Relaxed structures: amorphous Zr52Hf39Si9 oxide

A learned potential made each cell by melting and quenching, and DFT then relaxed it at 0 K.

A cell of the glass, with its volume free (Hf13O66Si3Zr17), relaxed in r2SCAN+rVV10:
99
Lattice="10.6411 0 0 0 10.6411 0 0 0 10.6411" pbc="T T T"
Zr 2.292 1.265 0.162
Zr 6.195 6.587 0.195
O 5.278 8.62 0.174
O 1.775 4.678 0.474
O 7.812 7.981 0.54
O 4.064 0.471 0.697
O 5.814 3.524 0.928
Hf 1.008 6.504 0.907
O 0.506 0.682 1.071
O 9.164 2.662 1.127
O 7.589 5.506 1.203
O 6.687 1.019 1.375
O 10.109 5.313 1.452
O 10.407 8.036 1.555
Zr 3.687 8.295 1.568
Hf 6.841 9.609 1.645
Hf 0.412 3.482 1.721
O 8.892 10.546 1.663
O 2.182 2.478 1.927
O 5.242 6.856 2.064
Hf 8.741 6.89 2.223
O 2.307 6.965 2.363
Zr 0.166 9.805 2.352
O 2.288 9.753 2.426
Si 5.599 3.321 2.499
O 4.981 9.456 2.653
Hf 8.251 1.48 2.854
O 4.615 2.084 2.905
O 7.734 8.492 3.074
O 4.724 4.483 3.247
Zr 3.678 0.288 3.297
O 6.997 3.093 3.295
O 1.342 4.466 3.285
O 10.141 2.481 3.435
O 7.04 0.099 3.611
Hf 2.959 3.249 3.731
O 7.613 6.057 3.731
O 10.235 6.642 3.765
Hf 5.581 6.301 4.007
O 10.234 10.089 4.211
O 2.52 1.504 4.423
Zr 1.565 6.158 4.456
O 3.662 6.639 4.665
Si 9.757 2.669 5.036
O 8.469 1.632 5.059
O 5.815 8.051 5.129
O 1.705 8.162 5.147
Hf 7.258 9.401 5.086
O 8.857 4.019 5.202
O 3.94 10.124 5.176
Hf 8.906 6.044 5.303
Hf 6.76 3.002 5.479
O 2.607 4.378 5.504
O 8.754 8.119 5.451
O 6.213 5.038 5.608
O 4.617 2.815 5.677
Zr 10.621 8.92 5.821
Zr 3.721 8.216 5.988
O 6.257 0.918 6.071
O 0.222 5.969 6.077
O 0.219 2.503 6.157
Si 3.489 3.603 6.63
Zr 4.357 0.783 6.798
O 0.69 10.288 7.081
O 7.814 9.775 7.16
O 2.788 2.231 7.272
O 7.21 3.149 7.331
O 8.321 6.036 7.267
O 4.718 6.909 7.312
Zr 6.308 5.619 7.623
O 4.599 9.562 7.563
O 2.518 8.08 7.742
Hf 0.794 1.545 7.84
O 4.312 4.361 7.799
O 10.113 8.042 7.783
Zr 7.42 1.133 7.923
Zr 10.536 5.805 8.137
O 1.605 4.719 8.245
O 9.444 1.248 8.283
O 5.386 1.233 8.541
O 6.559 7.486 8.878
Zr 8.295 8.723 8.868
Zr 1.097 8.963 8.929
Zr 4.294 8.127 8.962
O 2.057 0.193 9.067
O 9.488 4.633 9.34
Hf 3.077 4.585 9.537
O 6.583 4.964 9.513
O 0.627 6.954 9.657
O 7.579 10.402 9.694
O 0.61 2.238 9.798
O 7.538 2.222 9.814
O 10.016 9.658 9.825
O 4.176 6.23 10.04
O 3.604 2.743 10.101
Zr 9.42 0.948 10.378
Zr 5.472 1.73 10.517
Hf 8.1 4.038 10.525
O 2.582 8.447 10.462

A cell of the glass, with its volume free (Hf13O66Si3Zr17), relaxed in r2SCAN+rVV10:
99
Lattice="10.6831 0 0 0 10.6831 0 0 0 10.6831" pbc="T T T"
O 2.467 0.922 0.328
O 2.731 5.576 0.579
Zr 6.192 8.826 0.626
O 10.424 1.702 0.668
Hf 8.323 1.339 0.902
O 3.919 3.125 0.86
Si 10.511 3.306 0.939
Hf 8.278 6.044 0.87
O 6.247 6.82 0.86
O 0.55 8.408 0.939
O 6.507 2.554 1.255
Zr 2.343 7.615 1.306
O 8.347 8.091 1.311
O 9.388 10.33 1.318
Zr 0.873 10.624 1.326
O 8.937 3.408 1.432
O 4.944 10.639 1.772
O 4.333 7.906 1.914
O 0.943 3.581 2.092
Hf 2.779 4.346 2.179
O 9.67 5.801 2.261
O 7.084 5.165 2.415
Zr 4.988 1.818 2.483
O 2.385 9.516 2.54
O 6.47 8.867 2.744
O 1.751 6.395 2.769
Zr 5.861 6.708 2.851
O 7.829 1.052 3.001
Zr 8.465 9.498 3.043
O 3.222 2.462 3.141
O 0.727 0.962 3.225
O 10.526 9.246 3.201
Zr 7.932 3.538 3.265
O 4.237 5.478 3.27
Zr 10.585 7.056 3.441
Hf 4.331 9.402 3.355
O 6.16 2.806 4.047
O 9.819 3.339 4.091
Zr 1.152 2.676 4.323
O 8.705 7.761 4.263
O 5.14 0.341 4.362
O 2.354 4.357 4.385
O 5.189 7.743 4.546
Hf 1.182 10.103 4.538
Si 3.425 5.494 4.742
O 7.682 4.85 4.932
O 0.196 5.796 5.018
O 8.086 10.11 4.991
O 3.104 9.611 5.051
Hf 6.914 1.027 5.169
O 0.435 8.255 5.305
O 2.077 1.228 5.44
O 2.766 6.776 5.43
Zr 9.57 4.544 5.776
O 4.632 5.161 5.784
O 8.051 2.58 5.873
Hf 9.149 8.732 6.109
O 10.508 10.45 6.092
Hf 3.817 0.541 6.181
Zr 6.201 3.905 6.158
O 5.202 1.99 6.279
O 0.558 3.372 6.288
Zr 5.442 7.287 6.475
Zr 1.157 6.916 6.652
O 7.205 8.32 6.859
O 9.61 6.784 7.025
O 4.942 9.562 7.12
O 6.659 5.803 7.174
O 7.328 0.551 7.267
O 9.295 4.249 7.843
O 1.441 8.556 7.805
O 2.624 0.167 7.882
Zr 8.429 2.168 7.906
O 3.981 7.165 7.861
O 6.695 3.306 7.996
O 1.607 5.409 8.048
Hf 0.524 10.512 8.016
O 9.286 9.432 8.195
O 10.436 1.721 8.295
Hf 0.68 3.577 8.414
Hf 6.781 9.65 8.391
Hf 8.213 6.193 8.482
Zr 3.43 9.046 8.573
O 2.406 3.032 9.292
Zr 3.226 5.759 9.318
O 4.842 4.776 9.374
O 7.335 7.922 9.417
O 4.757 1.8 9.595
O 5.116 9.427 9.677
O 7.879 2.115 9.804
Hf 6.086 3.331 9.96
O 7.56 4.958 9.986
O 9.523 6.791 9.993
O 2.937 7.756 10.047
O 0.353 10.161 9.96
Si 3.326 2.109 10.307
O 0.039 4.111 10.262
Zr 9.447 8.839 10.326
O 7.532 10.25 10.395

A cell of the glass, with its volume free (Hf13O68Si3Zr18), relaxed in r2SCAN+rVV10:
102
Lattice="10.7909 0 0 0 10.7909 0 0 0 10.7909" pbc="T T T"
Hf 8.107 7.994 0.211
O 6.36 8.927 0.27
Si 10.643 6.793 0.396
O 2.999 7.557 0.381
O 7.587 1.276 0.537
O 8.695 3.617 0.468
O 9.163 6.175 0.611
O 1.342 9.721 0.551
Hf 5.949 0.045 0.71
O 5.023 1.835 0.747
O 1.249 3.708 1.105
O 10.182 1.131 1.212
O 6.162 4.243 1.312
Zr 4.908 7.709 1.302
O 2.398 1.48 1.362
Zr 2.448 5.685 1.418
O 9.294 9.131 1.389
O 4.222 9.841 1.428
O 7.12 6.965 1.771
O 0.519 7.082 1.866
Hf 8.017 4.904 1.977
Hf 2.398 10.456 2.115
O 4.096 6.242 2.327
Zr 8.582 1.221 2.501
O 6.858 10.781 2.549
O 3.736 3.531 2.628
Zr 1.83 2.854 2.91
O 7.68 2.995 2.887
Hf 10.351 8.5 3.139
O 10.553 3.266 3.274
O 9.078 6.028 3.337
O 5.594 8.408 3.347
Hf 5.572 3.556 3.416
O 1.807 5.149 3.454
O 1.372 9.297 3.483
O 9.719 10.475 3.581
O 6.66 5.222 3.714
O 1.32 1.064 3.798
O 3.565 10.774 3.815
Hf 7.111 7.159 3.863
Zr 5.489 10.318 4.059
O 5.793 1.727 4.325
Zr 10.703 5.265 4.297
O 8.607 8.425 4.382
O 0.115 7.292 4.731
O 8.746 1.504 4.915
Zr 10.736 2.17 5.132
O 1.763 3.211 5.074
Hf 2.119 10.391 5.238
O 4.792 4.061 5.365
O 6.986 10.419 5.411
O 9.673 4.024 5.469
Hf 2.909 4.854 5.467
Zr 9.035 10.211 5.481
O 3.575 6.748 5.658
O 6.471 7.379 5.815
Hf 6.982 1.666 5.971
O 4.406 9.773 6.019
O 0.188 0.227 6.058
O 1.042 5.484 6.347
O 1.807 8.779 6.325
Zr 0.451 7.451 6.737
O 2.632 0.809 6.824
Zr 4.586 7.882 6.783
O 7.327 3.469 6.864
O 9.479 8.735 6.926
O 5.279 1.773 7.076
O 9.246 6.113 7.065
O 10.648 2.526 7.175
Hf 7.893 7.572 7.216
Zr 9.254 4.11 7.406
O 8.042 0.584 7.499
Zr 5.273 3.862 7.53
O 3.251 4.421 7.484
O 6.646 9.121 7.828
Zr 4.278 0.19 7.938
O 5.51 6.14 7.882
Zr 1.047 1.112 8.14
O 1.669 7.025 8.436
O 3.788 8.948 8.526
Si 7.357 10.379 8.596
Zr 1.703 4.916 8.853
O 0.792 9.989 8.87
O 10.398 4.345 9.075
O 6.917 4.513 9.196
O 7.64 7.015 9.182
O 6.064 0.309 9.337
O 1.591 2.818 9.333
O 4.902 3.023 9.339
Si 6.31 6.031 9.31
O 3.078 0.792 9.398
O 10.273 1.285 9.542
Hf 2.136 8.588 9.642
O 8.451 9.786 9.668
O 10.381 8.042 10.181
O 3.119 4.671 10.409
O 5.455 6.471 10.541
Zr 3.27 2.59 10.623
O 0.979 5.858 10.58
Hf 10.303 10.297 10.589
Zr 10.511 2.928 10.746
Zr 6.594 2.977 10.68

A cell of the glass, with its volume free (Hf13O66Si3Zr17), relaxed in r2SCAN+rVV10:
99
Lattice="10.6379 0 0 0 10.6379 0 0 0 10.6379" pbc="T T T"
O 9.435 1.122 0.109
O 0.898 2.68 0.58
O 0.091 6.189 0.602
O 2.197 0.571 0.696
O 2.282 4.743 0.877
O 10.327 9.224 0.98
Zr 8.691 5.46 1.076
O 2.85 8.819 1.11
Hf 4.246 5.427 1.245
O 5.275 9.769 1.232
O 5.422 7.174 1.342
O 7.304 3.944 1.401
O 6.297 1.604 1.467
O 4.361 3.194 1.517
Zr 9.73 2.382 1.606
O 7.658 9.127 1.636
Hf 2.417 2.428 1.894
Hf 1.327 9.8 2.029
Hf 1.185 5.694 2.422
O 9.949 4.465 2.59
O 3.056 6.579 2.564
Hf 6.69 10.636 2.586
O 0.699 1.362 2.679
O 8.478 6.69 2.723
O 0.575 7.652 2.689
Zr 4.211 8.366 2.654
Zr 9.198 8.611 2.79
O 8.495 1.465 2.931
Zr 6.207 3.19 2.972
O 5.272 5.065 3.007
O 2.305 3.95 3.294
O 2.991 1.158 3.488
O 2.49 9.107 3.676
O 5.131 9.956 3.712
O 0.078 9.842 3.762
O 6.353 1.443 4.178
O 7.372 4.416 4.217
O 8 9.79 4.206
Zr 9.092 5.577 4.451
O 0.688 5.831 4.481
O 4.464 3.038 4.634
O 5.009 7.601 4.698
Hf 0.994 8.037 4.696
Hf 1.279 0.713 4.768
Si 3.098 3.968 4.755
O 9.595 7.759 4.825
Zr 5.682 5.653 4.888
Hf 4.48 0.833 4.965
Zr 8.524 1.217 5.024
O 10.387 1.746 5.266
O 3.684 5.382 5.269
O 7.486 6.675 5.611
O 1.911 3.625 5.805
O 2.758 1.232 6.111
O 7.884 2.673 6.11
Zr 8.242 8.778 6.084
O 1.165 9.644 6.087
O 3.889 9.644 6.142
Si 4.893 8.377 6.17
O 9.585 5.225 6.353
O 1.474 7.173 6.485
Hf 1.017 5.193 6.611
O 6.356 8.841 6.62
O 8.541 0.015 6.825
O 5.311 1.412 6.792
O 6.04 4.949 6.87
O 4.084 7.431 7.248
Hf 6.48 2.959 7.376
Zr 2.304 8.754 7.518
Zr 7.819 6.092 7.604
O 9.007 7.757 7.759
Hf 3.532 1.655 7.967
O 2.524 5.281 8.06
O 4.646 3.399 8.374
O 8.088 4.243 8.419
O 9.902 2.25 8.505
Zr 4.546 5.592 8.504
O 0.087 4.845 8.583
O 1.935 2.478 8.704
O 2.568 10.478 8.738
O 6.338 6.753 8.809
Hf 8.587 0.566 8.864
O 10.424 10.194 8.931
Si 9.559 3.757 8.978
O 7.05 1.931 9.071
O 1.145 7.785 9.123
O 4.968 8.954 9.368
O 7.938 9.49 9.618
Zr 0.868 1.215 9.722
Zr 1.603 5.83 9.828
Zr 9.859 8.374 9.761
O 4.443 1.304 9.884
O 3.537 6.439 10.09
O 5.414 4.751 10.304
O 8.338 7.001 10.44
Zr 5.732 2.753 10.515
Zr 6.467 8.227 10.468
Hf 3.852 10.093 10.468
O 9.373 3.847 10.584

A cell of the glass, with its volume free (Hf13O66Si3Zr17), relaxed in r2SCAN+rVV10:
99
Lattice="10.7832 0 0 0 10.7832 0 0 0 10.7832" pbc="T T T"
O 8.37 5.779 0.014
Zr 9.03 7.83 0.008
Zr 6.711 4.696 0.224
O 0.318 1.575 0.334
O 4.641 3.719 0.322
O 4.911 0.985 0.394
Zr 3.398 8.353 0.523
O 3.116 6.372 0.661
Zr 6.238 10.148 0.845
O 9.692 3.57 0.856
O 1.257 4.554 0.94
O 10.587 6.755 0.981
O 8.136 0.82 1.084
O 2.486 10.242 1.112
O 7.482 8.543 1.245
O 4.945 8.795 1.921
Hf 4.639 2.264 1.982
Hf 0.62 2.772 1.955
O 6.56 5.731 2.035
O 6.619 3.114 2.1
O 2.719 2.959 2.333
Zr 1.336 6.319 2.349
O 2.093 8.138 2.28
O 5.999 0.493 2.655
O 0.862 0.804 2.85
Hf 6.37 7.625 2.807
Zr 7.833 1.387 3.012
O 9.685 2.375 3.044
Hf 2.272 9.943 3.203
O 3.654 0.682 3.297
O 0.747 4.019 3.727
O 8.283 7.748 3.685
O 9.134 10.571 3.699
O 4.773 3.49 3.751
Hf 6.497 4.548 3.805
O 2.783 5.944 3.833
O 0.03 6.746 3.804
Si 10.649 0.308 4.062
Hf 2.864 4.008 4.195
O 5.464 6.393 4.186
O 8.707 5.232 4.332
O 6.245 8.976 4.35
O 7.724 2.917 4.395
Si 9.345 6.741 4.397
O 0.711 9.78 4.503
Zr 5.036 10.643 4.499
O 3.596 9.059 4.572
Hf 9.78 3.451 4.735
O 7.092 0.529 4.981
Zr 8.061 9.352 5.224
O 10.598 1.435 5.264
Zr 4.009 7.139 5.537
O 4.834 1.416 5.804
O 2.337 3.15 5.917
O 6.357 4.278 5.897
O 9.339 7.494 5.884
O 3.786 5.1 6.093
Zr 6.746 2.263 6.207
O 2.24 0.273 6.487
O 8.856 3.063 6.601
O 9.296 10.274 6.613
O 1.878 6.744 6.699
O 10.661 4.873 6.768
O 5.747 6.745 6.751
O 6.904 9.239 6.992
Hf 0.242 0.52 7.191
Zr 3.319 1.838 7.214
Zr 0.066 7.327 7.321
O 4.16 8.467 7.253
Zr 2.053 4.731 7.359
Hf 5.315 4.969 7.547
O 0.728 9.187 7.536
O 0.463 2.528 7.591
Si 10.027 3.575 7.606
O 7.159 1.186 7.825
O 5.325 2.923 7.816
Hf 2.769 9.672 7.998
Hf 8.137 10.25 8.31
O 4.232 0.39 8.413
Hf 5.958 7.925 8.397
O 3.631 5.6 8.621
O 2.912 3.194 8.662
O 1.614 0.494 8.846
O 9.685 0.704 8.924
O 9.485 3.773 9.098
O 10.101 6.891 9.104
O 1.181 5.053 9.199
O 7.829 8.384 9.17
O 6.153 5.836 9.254
Zr 5.692 1.58 9.362
O 2.213 8.83 9.743
O 6.866 10.743 9.832
O 7.174 2.897 10.148
O 5.062 8.707 10.08
Zr 2.961 4.671 10.318
Zr 9.088 2.007 10.477
Hf 10.374 5.15 10.47
Zr 0.993 10.517 10.568
O 10.125 9.455 10.761

A cell of the glass, with its volume free (Hf13O68Si3Zr18), relaxed in r2SCAN+rVV10:
102
Lattice="10.7407 0 0 0 10.7407 0 0 0 10.7407" pbc="T T T"
O 9.647 3.941 0.003
O 0.043 7.793 0.017
O 3.319 2.672 0.222
Zr 2.239 7.998 0.228
O 9.504 10.581 0.155
Hf 5.557 5.824 0.26
O 6.157 3.213 0.502
Hf 9.54 6.019 0.505
Zr 9.971 1.804 0.586
Zr 2.17 4.3 0.623
O 7.55 5.231 0.646
O 4.181 7.616 0.652
O 4.381 0.515 0.772
Zr 2.373 0.893 0.857
O 1.518 9.728 1.184
O 3.933 5.168 1.254
O 1.024 2.498 1.4
O 0.5 5.387 1.525
Hf 10.193 9.205 1.46
O 6.167 9.659 1.58
O 8.859 7.504 1.694
O 6.126 6.964 1.825
O 8.383 2.09 1.928
O 2.076 7.298 2.239
O 10.598 0.673 2.546
O 8.598 9.78 2.512
Hf 6.89 3.347 2.592
Zr 4.112 7.144 2.749
O 3.84 9.248 2.685
Hf 4.932 0.191 2.827
O 2.697 0.83 2.849
O 2.312 3.874 2.821
Zr 7.245 8.331 2.805
O 5.181 2.315 3.091
O 5.66 4.882 3.277
Hf 1.255 5.629 3.389
O 0.182 8.653 3.448
Zr 8.772 0.697 3.583
Zr 1.127 2.158 3.651
O 8.131 4.636 3.652
Zr 2.04 9.536 3.685
O 6.714 10.57 3.909
Hf 3.998 3.886 4.042
O 0.085 3.962 3.975
O 3.181 5.793 4.002
O 5.559 7.676 4.215
O 8.103 7.289 4.411
O 7.542 2.201 4.455
Zr 6.668 5.815 4.849
O 4.402 0.086 4.922
O 2.987 8.291 4.859
O 10.111 1.761 4.955
O 2.734 2.578 4.984
O 1.507 0.273 5.089
Zr 9.096 3.596 5.123
O 0.278 6.323 5.131
O 9.191 10.079 5.135
Zr 9.817 8.129 5.191
O 4.84 4.693 5.708
Hf 6.436 0.662 5.794
Zr 4.698 8.418 6.002
O 7.428 4.432 6.165
Hf 3.216 1.123 6.296
Zr 10.523 0.184 6.486
O 5.134 2.08 6.451
O 2.006 4.806 6.508
Si 0.508 5.432 6.527
O 0.399 8.959 6.5
O 6.115 6.877 6.647
O 10.064 4.375 6.708
O 6.056 9.692 6.731
O 8.092 0.903 7.009
O 8.92 7.687 7.048
O 3.273 9.945 7.107
O 1.228 1.601 7.317
Hf 5.797 3.989 7.338
O 3.535 7.504 7.685
O 0.675 6.446 7.797
Zr 2.733 5.525 8.246
Hf 7.363 7.107 8.275
Si 2.971 8.933 8.295
O 9.895 10.115 8.289
O 3.399 1.727 8.479
Hf 10.375 8.083 8.51
O 6.413 2.62 8.707
O 7.044 5.089 8.698
Si 1.8 2.152 8.755
O 4.449 4.649 8.771
Zr 8.104 0.15 8.909
O 1.536 8.709 8.979
O 1.719 3.741 9.15
O 7.513 8.92 9.339
O 9.077 6.631 9.374
O 6.106 0.25 9.648
O 5.779 7.22 9.599
O 8.723 1.915 9.673
O 3.699 9.366 9.685
O 1.091 1.265 9.931
Zr 4.983 1.933 9.996
Hf 7.76 3.693 9.956
O 2.207 6.081 10.139
Zr 5.633 9.153 10.464
